Relaxed structures from a DFT study of an adlayer of CH3CH(CH2)CH3 on Al-terminated γ-TiAl(110)

They can include metastable forms and reference structures, such as a clean host or a free molecule. Learned potentials proposed many of the starting structures, and made any amorphous part.

A slab (Al48C36H81Ti36), relaxed in rev-vdW-DF2 with the first 48 atoms held:
201
Lattice="12.1905 0 0 -4.0635 11.2331 0 0 0 27.5" pbc="T T F"
Al 0 1.404 6
Al 4.064 1.404 6
Al 8.127 1.404 6
Al 0 4.212 6
Al 4.064 4.212 6
Al 8.127 4.212 6
Al 0 7.021 6
Al 4.064 7.021 6
Al 8.127 7.021 6
Al 0 9.829 6
Al 4.064 9.829 6
Al 8.127 9.829 6
Ti 2.032 0 7.404
Ti 6.095 0 7.404
Ti 10.159 0 7.404
Ti 2.032 2.808 7.404
Ti 6.095 2.808 7.404
Ti 10.159 2.808 7.404
Ti -2.032 5.617 7.404
Ti 2.032 5.617 7.404
Ti 6.095 5.617 7.404
Ti -2.032 8.425 7.404
Ti 2.032 8.425 7.404
Ti 6.095 8.425 7.404
Al 0 1.404 8.808
Al 4.064 1.404 8.808
Al 8.127 1.404 8.808
Al 0 4.212 8.808
Al 4.064 4.212 8.808
Al 8.127 4.212 8.808
Al 0 7.021 8.808
Al 4.064 7.021 8.808
Al 8.127 7.021 8.808
Al 0 9.829 8.808
Al 4.064 9.829 8.808
Al 8.127 9.829 8.808
Ti 2.032 0 10.212
Ti 6.095 0 10.212
Ti 10.159 0 10.212
Ti 2.032 2.808 10.212
Ti 6.095 2.808 10.212
Ti 10.159 2.808 10.212
Ti -2.032 5.617 10.212
Ti 2.032 5.617 10.212
Ti 6.095 5.617 10.212
Ti -2.032 8.425 10.212
Ti 2.032 8.425 10.212
Ti 6.095 8.425 10.212
Al 8.109 9.769 11.542
Al 0.017 1.41 11.615
Al 4.062 1.401 11.618
Al 0.037 4.235 11.623
Al 4.048 4.187 11.649
Al 0.038 7.024 11.619
Al 4.026 6.991 11.603
Al 4.032 9.834 11.579
Al 8.148 1.444 11.657
Al 8.151 4.234 11.693
Al 8.119 7 11.684
Al 0.008 9.835 11.661
Ti -2.111 11.161 12.924
Ti 6.094 11.23 12.912
Ti 2.029 2.806 13.01
Ti 6.04 5.578 12.997
Ti -1.929 5.653 12.996
Ti -2.003 8.338 13.027
Ti 2.047 8.419 12.964
Ti 5.983 8.369 13.006
Ti 6.147 0.072 13.072
Ti 6.126 2.784 13.08
Ti 10.286 2.865 13.064
Ti 2.041 5.598 13.159
Al 7.94 9.716 14.141
Al 3.908 1.432 14.255
Al 4.083 6.996 14.315
Al 4.027 9.809 14.264
H -0.094 8.611 14.409
Al 0.019 1.357 14.491
Al 8.315 1.341 14.642
Al 7.918 4.241 14.567
C -2.159 6.913 14.732
H 9.099 7.572 14.719
Al 0.081 4.231 14.825
H 9.671 5.877 14.987
H -1.598 9.452 14.96
Al 6.916 7.113 15.248
Al 2.911 4.092 15.342
C -0.756 8.772 15.288
Al 1.614 6.791 15.397
Al 1.662 11.225 15.646
C -1.298 7.476 15.835
H 1.843 0.342 16.036
H -0.482 6.747 16.014
H -0.188 9.374 16.002
H 6.91 10.487 15.974
H 5.923 3.11 16.14
H 10.134 0.722 16.212
C 0.95 0.946 16.294
H 8.399 9.57 16.385
C 9.168 1.126 16.526
H 1.344 1.917 16.64
C 8.328 4.453 16.55
H 3.426 10.044 16.646
H 7.157 1.984 16.687
H -1.059 3.138 16.709
H 9.257 3.888 16.654
H -1.414 4.844 16.703
H 9.39 2.154 16.846
C -0.582 4.131 16.791
H 8.589 5.492 16.788
C 7.615 10.242 16.784
H 3.895 6.383 16.918
H 3.99 2.745 17.004
C 6.5 2.792 17.02
H 4.621 4.372 17.034
H -2.952 8.24 16.956
H 2.091 8.72 16.996
H 5.108 9.617 16.96
C -2.033 7.683 17.14
H 5.873 7.997 17.094
C 3.7 3.789 17.207
C 1.585 7.757 17.169
C 6.675 7.259 17.266
H -0.156 10.671 17.257
C 0.142 0.231 17.371
H 6.113 6.321 17.404
C 4.242 10.137 17.386
H 0.563 8.014 17.471
H 7.054 9.669 17.519
C 0.783 11.198 17.51
H 4.512 1.012 17.588
C 7.324 3.929 17.578
H -2.316 6.727 17.579
C 8.609 0.343 17.718
H 11.525 0.903 17.689
H 5.816 2.394 17.771
H 6.622 4.736 17.823
C 3.751 6.844 17.91
H 4.2 7.832 17.876
H -1.439 8.238 17.88
H 7.643 0.791 17.98
H 1.095 4.24 18.162
C 0.002 4.271 18.221
H 1.852 5.967 18.262
C 2.296 6.967 18.268
H 3.905 9.597 18.278
H -2.298 10.364 18.295
H -0.209 6.461 18.354
H 1.832 2.348 18.518
H 8.078 8.413 18.478
H 4.312 6.257 18.639
C 7.318 7.638 18.637
C -3.132 11.01 18.604
C 3.375 3.844 18.727
H -0.186 2.159 18.833
H 8.426 2.485 18.754
H 8.724 5.968 18.782
H 1.982 9.902 18.762
C 7.996 3.476 18.884
C -0.415 5.559 18.93
C 1.233 10.688 18.911
H 6.267 10.961 18.947
C 9.445 0.366 19.016
H 2.705 4.68 18.953
H 3.37 1.714 19.096
H -1.492 5.53 19.148
H 1.347 0.606 19.18
C 2.682 2.566 19.164
C -0.456 3.159 19.169
H 8.809 4.138 19.191
H 5.682 9.02 19.205
H -0.384 9.211 19.151
H 9.793 1.367 19.285
H 10.643 3.201 19.279
H -3.771 10.425 19.288
H 6.638 1.161 19.398
H 5.233 4.877 19.375
C 8.012 6.517 19.397
H 5.23 3.129 19.636
C 4.598 4.023 19.642
C 6.293 8.22 19.629
H 7.282 3.42 19.719
C 2.194 7.479 19.713
C 0.067 10.058 19.685
H 7.282 5.799 19.795
C 5.899 0.501 19.859
H 0.105 5.644 19.897
H 2.777 8.402 19.866
H -0.719 10.803 19.87
H 4.773 11.219 19.854
H 5.611 7.435 19.99
H 1.16 7.672 20.02
H 2.325 2.63 20.205
H -0.019 3.302 20.171
H 5.108 1.133 20.288
H 8.562 6.936 20.256
H 2.613 6.721 20.397
H 6.817 8.63 20.509
H 4.258 4.175 20.681
H 0.41 9.691 20.665
H 2.328 11.226 20.704

A slab (Al48C36H81Ti36), relaxed in rev-vdW-DF2 with the first 48 atoms held:
201
Lattice="12.1905 0 0 -4.0635 11.2331 0 0 0 27.5" pbc="T T F"
Al 0 1.404 6
Al 4.064 1.404 6
Al 8.127 1.404 6
Al 0 4.212 6
Al 4.064 4.212 6
Al 8.127 4.212 6
Al 0 7.021 6
Al 4.064 7.021 6
Al 8.127 7.021 6
Al 0 9.829 6
Al 4.064 9.829 6
Al 8.127 9.829 6
Ti 2.032 0 7.404
Ti 6.095 0 7.404
Ti 10.159 0 7.404
Ti 2.032 2.808 7.404
Ti 6.095 2.808 7.404
Ti 10.159 2.808 7.404
Ti -2.032 5.617 7.404
Ti 2.032 5.617 7.404
Ti 6.095 5.617 7.404
Ti -2.032 8.425 7.404
Ti 2.032 8.425 7.404
Ti 6.095 8.425 7.404
Al 0 1.404 8.808
Al 4.064 1.404 8.808
Al 8.127 1.404 8.808
Al 0 4.212 8.808
Al 4.064 4.212 8.808
Al 8.127 4.212 8.808
Al 0 7.021 8.808
Al 4.064 7.021 8.808
Al 8.127 7.021 8.808
Al 0 9.829 8.808
Al 4.064 9.829 8.808
Al 8.127 9.829 8.808
Ti 2.032 0 10.212
Ti 6.095 0 10.212
Ti 10.159 0 10.212
Ti 2.032 2.808 10.212
Ti 6.095 2.808 10.212
Ti 10.159 2.808 10.212
Ti -2.032 5.617 10.212
Ti 2.032 5.617 10.212
Ti 6.095 5.617 10.212
Ti -2.032 8.425 10.212
Ti 2.032 8.425 10.212
Ti 6.095 8.425 10.212
Al 4.062 9.884 11.523
Al 0.052 1.425 11.614
Al 4.053 1.403 11.636
Al 0.042 4.198 11.636
Al 4.043 4.165 11.594
Al -0.031 7.021 11.622
Al 4.018 7.011 11.602
Al 8.137 9.837 11.578
Al -0.032 9.86 11.573
Al 8.166 1.461 11.668
Al 8.132 4.202 11.694
Al 8.104 6.983 11.659
Ti 6.009 8.46 12.884
Ti 2.01 8.553 12.911
Ti 6.138 0.114 12.989
Ti 10.28 0.104 12.985
Ti 2.073 5.516 12.972
Ti 5.946 5.493 13.028
Ti 2.001 0.057 13.1
Ti 6.09 2.829 13.123
Ti 10.385 2.803 13.116
Ti -1.975 5.549 13.055
Ti -2.039 8.441 13.065
Ti 2.153 2.763 13.187
Al 4.1 9.949 14.133
Al 8.064 9.836 14.214
Al 0.025 10 14.21
Al 0.181 7.065 14.289
Al 7.957 7.013 14.356
Al 4.036 7.063 14.373
Al 8.162 1.425 14.591
Al 0.106 4.166 14.649
Al 3.8 4.207 15.037
Al -0.202 1.28 15.099
Al 7.069 3.973 15.319
Al 2.901 1.327 15.489
H -1.866 8.175 15.527
C -1.142 7.384 15.814
H 2.394 8.436 15.789
H -1.752 6.48 15.981
H 6.241 7.617 15.993
H 5.465 9.09 16.02
C 3.11 7.651 16.096
C 7.146 7.048 16.23
H -3.13 9.124 16.175
H 0.818 9.387 16.165
H 9.641 0.26 16.363
H 6.147 1.145 16.435
H 1.439 5.532 16.395
H 2.5 6.788 16.387
H 4.074 10.109 16.418
C 8.971 1.125 16.454
C 0.756 4.681 16.506
H 6.786 6.055 16.512
H 9.649 1.98 16.584
H 10.353 3.898 16.608
H 7.419 9.68 16.639
H 1.412 3.818 16.724
H 4.989 5.668 16.723
H -0.805 9.92 16.748
C 4.748 9.338 16.813
H 2.535 10.717 16.757
H 8.61 5.083 16.897
C 4.381 4.783 16.966
C 8.298 9.1 16.969
C 0.055 9.269 16.96
H 0.959 0.111 17.091
H 4.383 0.313 17.113
C 7.945 4.231 17.133
C -0.396 7.84 17.101
C 6.607 0.49 17.191
C 0.313 0.995 17.153
H 8.627 3.386 17.181
H 5.121 3.997 17.209
H 0.508 7.225 17.227
H 1.043 1.817 17.277
H -0.856 5.75 17.324
C 3.944 8.149 17.264
C 3.674 1.093 17.386
H 4.295 2.005 17.399
H -0.704 2.813 17.359
C 7.914 7.694 17.365
C -1.236 3.741 17.513
H 8.835 7.114 17.511
H 4.651 7.357 17.534
C 7.952 1.051 17.6
C -0.268 4.889 17.61
H 5.31 9.823 17.613
H 7.708 2.093 17.781
H -3.475 9.646 17.808
H 0.54 9.632 17.872
H 2.706 5.708 17.984
H 5.957 0.47 18.067
H 10.657 1.366 18.223
H 2.379 3.265 18.199
C 3.567 5.082 18.255
H 10.291 3.642 18.377
H 6.596 5.27 18.42
C -1.209 7.738 18.4
H -2.012 8.472 18.428
H 2.524 9.405 18.355
H -2.164 10.404 18.443
C 11.646 0.977 18.486
C 7.36 4.493 18.541
H -1.655 6.755 18.547
C 3.11 8.493 18.51
H 5.97 2.8 18.569
H 6.732 10.195 18.602
C 7.203 7.759 18.728
H 6.292 8.364 18.683
H 2.415 7.68 18.763
C 3.218 0.848 18.864
C 3.071 3.793 18.858
C 8.364 0.542 18.993
H 3.935 3.156 19.033
C 0.232 5.201 19.028
H 4.684 10.755 19.017
H 2.47 1.606 19.101
H 0.81 6.137 19.05
H 6.921 6.781 19.103
H 0.51 2.77 19.185
C 6.663 3.329 19.231
H 9.031 5.804 19.168
H 4.88 6.661 19.159
C -1.478 10.748 19.211
C 7.306 10.894 19.201
H -0.554 7.928 19.264
C 4.288 5.787 19.426
H 3.755 8.665 19.387
H -0.718 9.981 19.373
H 9.12 1.196 19.451
H 0.868 4.431 19.453
H 7.867 8.214 19.479
H 8.217 10.395 19.544
C 0.016 1.89 19.588
H 7.382 2.61 19.635
C 8.413 4.985 19.55
H 7.483 0.554 19.655
H -0.623 5.321 19.712
H 2.594 3.947 19.837
H 9.082 4.16 19.841
H 5.035 0.116 19.859
C 4.336 0.967 19.928
H 4.923 1.883 19.898
H 4.944 5.09 19.959
H 6.094 3.698 20.096
H 6.715 11.109 20.105
H 0.74 1.355 20.221
H 3.528 6.114 20.154
H -2.033 10.836 20.158
H -0.797 2.232 20.251
H 7.923 5.337 20.474
H 3.873 0.91 20.927

A slab (Al48C36H81Ti36), relaxed in rev-vdW-DF2 with the first 48 atoms held:
201
Lattice="12.1905 0 0 -4.0635 11.2331 0 0 0 27.5" pbc="T T F"
Al 0 1.404 6
Al 4.064 1.404 6
Al 8.127 1.404 6
Al 0 4.212 6
Al 4.064 4.212 6
Al 8.127 4.212 6
Al 0 7.021 6
Al 4.064 7.021 6
Al 8.127 7.021 6
Al 0 9.829 6
Al 4.064 9.829 6
Al 8.127 9.829 6
Ti 2.032 0 7.404
Ti 6.095 0 7.404
Ti 10.159 0 7.404
Ti 2.032 2.808 7.404
Ti 6.095 2.808 7.404
Ti 10.159 2.808 7.404
Ti -2.032 5.617 7.404
Ti 2.032 5.617 7.404
Ti 6.095 5.617 7.404
Ti -2.032 8.425 7.404
Ti 2.032 8.425 7.404
Ti 6.095 8.425 7.404
Al 0 1.404 8.808
Al 4.064 1.404 8.808
Al 8.127 1.404 8.808
Al 0 4.212 8.808
Al 4.064 4.212 8.808
Al 8.127 4.212 8.808
Al 0 7.021 8.808
Al 4.064 7.021 8.808
Al 8.127 7.021 8.808
Al 0 9.829 8.808
Al 4.064 9.829 8.808
Al 8.127 9.829 8.808
Ti 2.032 0 10.212
Ti 6.095 0 10.212
Ti 10.159 0 10.212
Ti 2.032 2.808 10.212
Ti 6.095 2.808 10.212
Ti 10.159 2.808 10.212
Ti -2.032 5.617 10.212
Ti 2.032 5.617 10.212
Ti 6.095 5.617 10.212
Ti -2.032 8.425 10.212
Ti 2.032 8.425 10.212
Ti 6.095 8.425 10.212
Al 4.069 1.422 11.64
Al 8.132 1.401 11.562
Al 0.002 4.209 11.595
Al 8.118 4.229 11.623
Al 4.11 4.262 11.574
Al 0.008 6.995 11.632
Al 4.039 7.041 11.612
Al 8.125 7.034 11.601
Al -0.002 9.789 11.575
Al 0.028 1.443 11.684
Al 4.027 9.801 11.667
Al 8.128 9.847 11.706
Ti 6.078 8.393 12.903
Ti 1.985 11.206 12.918
Ti 2.048 0.062 13.009
Ti 10.078 0.081 13.008
Ti 6.124 2.849 12.954
Ti 2.153 3.036 12.957
Ti 10.183 2.952 12.979
Ti -1.971 8.339 12.963
Ti 10.066 5.626 13.131
Ti 6.137 5.681 13.065
Ti 1.969 8.188 13.154
Ti 0.703 5.503 13.906
Al 3.448 5.574 13.973
Al 8.167 1.544 14.16
Al -0.09 9.794 14.191
Al 8.156 6.994 14.306
Al 3.977 1.42 14.446
Al 0.039 1.801 14.39
H 5.288 10.105 14.383
Al 7.974 4.239 14.747
H 3.877 8.543 14.662
H 7.433 9.927 14.88
C 4.901 11.004 14.991
H 2.729 11.021 15.129
H 2.176 8.955 15.193
Al -1.3 4.077 15.408
Al -1.098 7.079 15.446
H 1.714 0.188 15.514
Al 5.743 6.521 15.545
C 3.267 9.02 15.459
H -3.259 9.293 15.512
C 3.594 10.504 15.633
Al 1.861 3.775 15.65
C 7.944 9.679 15.826
H 5.651 11.201 15.773
C 0.799 0.698 15.913
Al 1.626 6.535 16.046
H 5.801 0.929 16.143
C 4.785 1.302 16.299
H 7.392 8.873 16.329
H -0.748 10.044 16.288
H 3.398 8.444 16.382
H 7.063 2.64 16.45
H 5.346 4.522 16.509
H 1.228 1.46 16.592
H 4.921 2.346 16.595
C 7.716 3.509 16.65
H 0.992 9.881 16.711
C 8.131 10.897 16.704
H 5.351 8.58 16.801
H 8.687 3.08 16.919
H 11.204 0.077 16.954
H 9.448 6.457 17.112
C 0.015 10.248 17.063
C 3.574 10.942 17.088
H 7.699 0.802 17.177
H -2.594 8.191 17.215
C -2.01 7.267 17.336
C 5.464 7.586 17.273
C 4.111 0.493 17.407
H 3.395 2.889 17.414
H 0.024 3.215 17.383
C -0.892 3.831 17.396
H 3.064 0.822 17.48
H 9.803 1.556 17.466
C 2.626 3.66 17.531
H 3.184 4.616 17.491
C 5.605 4.425 17.585
H -0.536 4.849 17.63
H 4.444 7.308 17.593
H 4.438 10.518 17.615
H 2.666 10.605 17.589
C 7.093 4.266 17.832
H 5.106 3.513 17.915
H 7.562 5.263 17.911
H -0.279 9.63 17.912
H -2.279 10.462 17.858
C 1.472 6.933 17.993
H 0.699 7.716 17.951
C -3.362 10.481 18.005
H 5.151 5.246 18.143
H 0.896 5.999 18.147
H 7.397 7.69 18.256
H 8.52 9.479 18.315
H 6.3 10.012 18.295
H 9.459 3.919 18.423
C 10.087 1.869 18.481
C 10.393 3.364 18.545
C 6.34 7.82 18.542
H 3.334 8.965 18.604
H 0.735 1.859 18.655
C 4.734 0.697 18.798
H 10.971 1.286 18.777
H -3.578 11.157 18.839
H 5.768 0.335 18.855
H -0.843 6.358 18.938
C -1.647 7.101 18.852
H 7.036 2.45 19.028
C 2.08 3.538 18.973
H 4.753 1.758 19.071
H 1.24 4.238 19.092
H 3.26 6.558 19.13
C 6.168 9.253 19.075
H 2.363 1.397 19.185
H 9.271 1.589 19.166
C 7.195 3.527 19.19
H 8.862 5.718 19.194
C 2.335 7.145 19.247
C 1.57 2.143 19.3
C 2.721 8.605 19.433
H -0.193 8.702 19.39
H -1.904 9.175 19.524
H 1.823 9.239 19.497
H 5.172 9.385 19.513
H 4.155 0.163 19.571
H 6.378 5.872 19.602
C -1.196 8.345 19.637
H 8.15 3.655 19.709
C 9.356 6.571 19.666
C 6.055 6.904 19.74
H 8.613 7.365 19.81
H 6.407 3.866 19.883
H 3.632 4.847 19.857
H 6.901 9.46 19.871
C -1.297 3.691 19.964
C 3.141 3.884 20.034
H 4.983 6.907 19.985
H 3.926 3.116 20.07
H -0.92 4.717 20.05
H 1.229 2.081 20.346
H -0.504 3.008 20.283
H 3.288 8.748 20.366
H 1.196 5.687 20.461
C 1.657 6.678 20.548
H 6.583 7.285 20.629
H 10.068 3.581 20.688
H 9.689 6.258 20.669
H -1.174 8.093 20.71
H 0.878 7.386 20.857
H 2.68 3.917 21.034
H 2.399 6.633 21.363

A slab (Al48C36H81Ti36), relaxed in rev-vdW-DF2 with the first 48 atoms held:
201
Lattice="12.1905 0 0 -4.0635 11.2331 0 0 0 27.5" pbc="T T F"
Al 0 1.404 6
Al 4.064 1.404 6
Al 8.127 1.404 6
Al 0 4.212 6
Al 4.064 4.212 6
Al 8.127 4.212 6
Al 0 7.021 6
Al 4.064 7.021 6
Al 8.127 7.021 6
Al 0 9.829 6
Al 4.064 9.829 6
Al 8.127 9.829 6
Ti 2.032 0 7.404
Ti 6.095 0 7.404
Ti 10.159 0 7.404
Ti 2.032 2.808 7.404
Ti 6.095 2.808 7.404
Ti 10.159 2.808 7.404
Ti -2.032 5.617 7.404
Ti 2.032 5.617 7.404
Ti 6.095 5.617 7.404
Ti -2.032 8.425 7.404
Ti 2.032 8.425 7.404
Ti 6.095 8.425 7.404
Al 0 1.404 8.808
Al 4.064 1.404 8.808
Al 8.127 1.404 8.808
Al 0 4.212 8.808
Al 4.064 4.212 8.808
Al 8.127 4.212 8.808
Al 0 7.021 8.808
Al 4.064 7.021 8.808
Al 8.127 7.021 8.808
Al 0 9.829 8.808
Al 4.064 9.829 8.808
Al 8.127 9.829 8.808
Ti 2.032 0 10.212
Ti 6.095 0 10.212
Ti 10.159 0 10.212
Ti 2.032 2.808 10.212
Ti 6.095 2.808 10.212
Ti 10.159 2.808 10.212
Ti -2.032 5.617 10.212
Ti 2.032 5.617 10.212
Ti 6.095 5.617 10.212
Ti -2.032 8.425 10.212
Ti 2.032 8.425 10.212
Ti 6.095 8.425 10.212
Al -0.002 1.396 11.634
Al 4.051 1.465 11.632
Al -0.002 4.222 11.559
Al 8.167 4.229 11.613
Al 0.008 7.01 11.561
Al 0.014 9.832 11.566
Al 4.058 9.775 11.632
Al 8.122 9.802 11.56
Al 8.19 1.391 11.654
Al 4.001 4.23 11.732
Al 4.019 6.999 11.724
Al 8.14 6.988 11.671
Ti 2.026 0.028 12.921
Ti 6.167 2.795 12.943
Ti 6.088 5.557 12.935
Ti -1.92 8.362 12.892
Ti 2.023 11.215 12.945
Ti 10.312 2.849 12.994
Ti 6.151 8.362 13
Ti 1.876 2.949 13.1
Ti -1.906 5.588 13.067
Ti 1.902 8.364 13.128
Ti 6.146 11.11 13.09
Ti 1.752 5.635 13.159
Al 8.321 9.694 14.166
Al -0.053 9.876 14.227
Al 3.966 1.387 14.31
Al 8.171 4.091 14.285
Al 3.962 9.771 14.263
Al 8.209 1.378 14.447
H 6.442 6.906 14.48
Al -0.221 1.291 14.678
Al -0.285 7.131 14.944
H 5.51 5.366 15.011
H 8.866 6.448 15.098
Al -0.718 4.166 15.172
C 5.956 6.342 15.343
C 8.356 5.593 15.604
Al 6.183 9.938 15.628
Al 2.091 4.857 15.671
H 5.138 6.966 15.73
Al 2.24 8.299 15.79
H 5.711 2.2 15.919
H 4.453 3.41 15.856
C 4.621 2.331 15.967
H -2.65 10.452 15.982
H 6.47 0.294 16.086
H -2.085 8.192 16.179
H 1.685 1.619 16.272
H 9.075 5.221 16.347
C 7.099 6.093 16.32
C 8.685 1.887 16.381
H 2.944 0.059 16.522
H 9.579 1.247 16.51
C 0.621 1.507 16.525
H 9.058 2.919 16.501
H -0.635 9.055 16.608
C -1.101 8.056 16.662
H 0.609 11.021 16.689
H 7.312 7.069 16.793
H 8.228 9.562 16.782
H 0.301 2.474 16.931
H 6.46 4.129 16.926
C -3.158 10.299 16.948
H 3.686 10.674 16.937
H -1.063 5.693 17.015
C 6.992 0.224 17.055
C 3.809 0.272 17.155
C -0.75 4.657 17.212
C 4.025 1.775 17.275
H 6.832 2.323 17.287
H 3.985 4.436 17.268
H 3.559 6.129 17.251
C 7.613 1.564 17.41
H 3.034 2.245 17.381
C 3.129 5.114 17.397
C 6.668 5.102 17.394
C 0.419 0.38 17.546
H 0.3 4.782 17.547
H 4.949 8.972 17.594
C 5.799 9.681 17.637
H -2.431 9.801 17.582
H 11.528 0.294 17.725
H 1.174 7.462 17.775
C 1.816 8.362 17.784
H 1.099 9.197 17.769
H 5.33 10.662 17.808
H 2.219 11.1 17.8
H 5.76 5.426 17.916
H 9.264 6.207 17.869
H 10.544 2.004 17.975
H 8.727 7.881 17.961
H 7.46 4.958 18.145
H -0.415 11.025 18.126
H 9.547 4.26 18.178
C -1.329 7.678 18.157
C 10.615 4.139 18.431
H -0.614 6.882 18.403
C 9.441 7.159 18.368
H 1.314 3.345 18.469
C 4.783 2.049 18.579
H 7.724 9.354 18.637
H 5.621 1.369 18.694
H 5.16 3.075 18.661
H 6.359 7.195 18.723
H 2.162 0.713 18.847
C 10.868 2.687 18.759
C 1.085 0.55 18.932
C 8.035 1.659 18.882
H -0.258 2.566 18.914
C 2.638 5.03 18.855
C 6.659 9.358 18.897
H 1.873 5.806 18.968
H 3.452 7.734 19.039
H 8.877 1.002 19.114
H 8.323 2.689 19.13
C 2.559 8.363 19.148
H -0.206 9.328 19.149
H 3.767 10.204 19.053
C 1.994 3.709 19.242
C -1.126 8.746 19.249
H -1.968 9.441 19.309
H 4.131 1.851 19.444
H 2.743 2.937 19.413
H 9.203 7.033 19.435
H 0.68 1.364 19.534
C 6.333 7.985 19.48
H -3.13 10.873 19.525
H 7.218 1.379 19.561
H 10.774 0.177 19.704
H 10.377 2.409 19.701
H 4.307 6.221 19.689
C 3.011 9.724 19.671
C -1.323 4.852 19.783
H -1.305 5.938 19.764
H 2.148 10.403 19.769
H 4.487 4.473 19.872
C 3.757 5.294 19.877
H 5.331 7.999 19.932
H 1.026 6.985 20.037
C 6.498 10.386 20.028
H 1.435 3.814 20.183
H -0.369 4.515 20.21
H -1.084 8.236 20.224
H 7.047 7.714 20.274
C 1.714 7.792 20.317
H 5.483 10.362 20.445
H 10.078 4.548 20.492
H 3.431 9.601 20.682
H 1.109 8.588 20.772
H 7.195 10.149 20.849
H 3.339 5.345 20.895
H 2.383 7.412 21.104
